Relaxed structures: Rb5NaSe3

In Rb5NaSe3, every Rb atom was replaced by K or Cs. Each began in the structure of Rb5NaSe3, and the atoms and the lattice relaxed within its symmetry.

Rb5NaSe3 (P-62m), unstable to distortion according to a learned potential, relaxed in PBEsol (VASP):
{"group": "P-62m", "cell": {"a": 9.198, "c": 4.896}, "sites": [["Na", "1a", 0, 0, 0], ["Rb", "2c", "1/3", "2/3", 0], ["Rb", "3g", 0, 0.2857, 0.5], ["Se", "3f", 0, 0.702, 0]]}

Rb5NaSe3 (P-62m), unstable to distortion according to a learned potential, relaxed in vdW-DF-cx (SIESTA):
{"group": "P-62m", "cell": {"a": 9.158, "c": 4.777}, "sites": [["Na", "1a", 0, 0, 0], ["Rb", "2c", "1/3", "2/3", 0], ["Rb", "3g", 0, 0.2998, 0.5], ["Se", "3f", 0, 0.6979, 0]]}

K5NaSe3 (P-62m), unstable to distortion according to a learned potential, relaxed in vdW-DF-cx (SIESTA):
{"group": "P-62m", "cell": {"a": 8.867, "c": 4.612}, "sites": [["K", "2c", "1/3", "2/3", 0], ["K", "3g", 0, 0.303, 0.5], ["Na", "1a", 0, 0, 0], ["Se", "3f", 0, 0.6899, 0]]}

Cs5NaSe3 (P-62m), unstable to distortion according to a learned potential, relaxed in PBEsol (VASP):
{"group": "P-62m", "cell": {"a": 9.516, "c": 5.063}, "sites": [["Cs", "2c", "1/3", "2/3", 0], ["Cs", "3g", 0, 0.2882, 0.5], ["Na", "1a", 0, 0, 0], ["Se", "3f", 0, 0.7097, 0]]}

Cs5NaSe3 (P-62m), unstable to distortion according to a learned potential, relaxed in vdW-DF-cx (SIESTA):
{"group": "P-62m", "cell": {"a": 9.42, "c": 4.892}, "sites": [["Cs", "2c", "1/3", "2/3", 0], ["Cs", "3g", 0, 0.3021, 0.5], ["Na", "1a", 0, 0, 0], ["Se", "3f", 0, 0.7052, 0]]}

Cs5NaSe3 (P-62m), held on the lattice of Rb5NaSe3, relaxed in PBEsol (VASP):
{"group": "P-62m", "cell": {"a": 9.198, "c": 4.896}, "sites": [["Cs", "2c", "1/3", "2/3", 0], ["Cs", "3g", 0, 0.3023, 0.5], ["Na", "1a", 0, 0, 0], ["Se", "3f", 0, 0.7066, 0]]}

Cs5NaSe3 (P-62m), held on the lattice of Rb5NaSe3, relaxed in vdW-DF-cx (SIESTA):
{"group": "P-62m", "cell": {"a": 9.158, "c": 4.776}, "sites": [["Cs", "2c", "1/3", "2/3", 0], ["Cs", "3g", 0, 0.3116, 0.5], ["Na", "1a", 0, 0, 0], ["Se", "3f", 0, 0.704, 0]]}
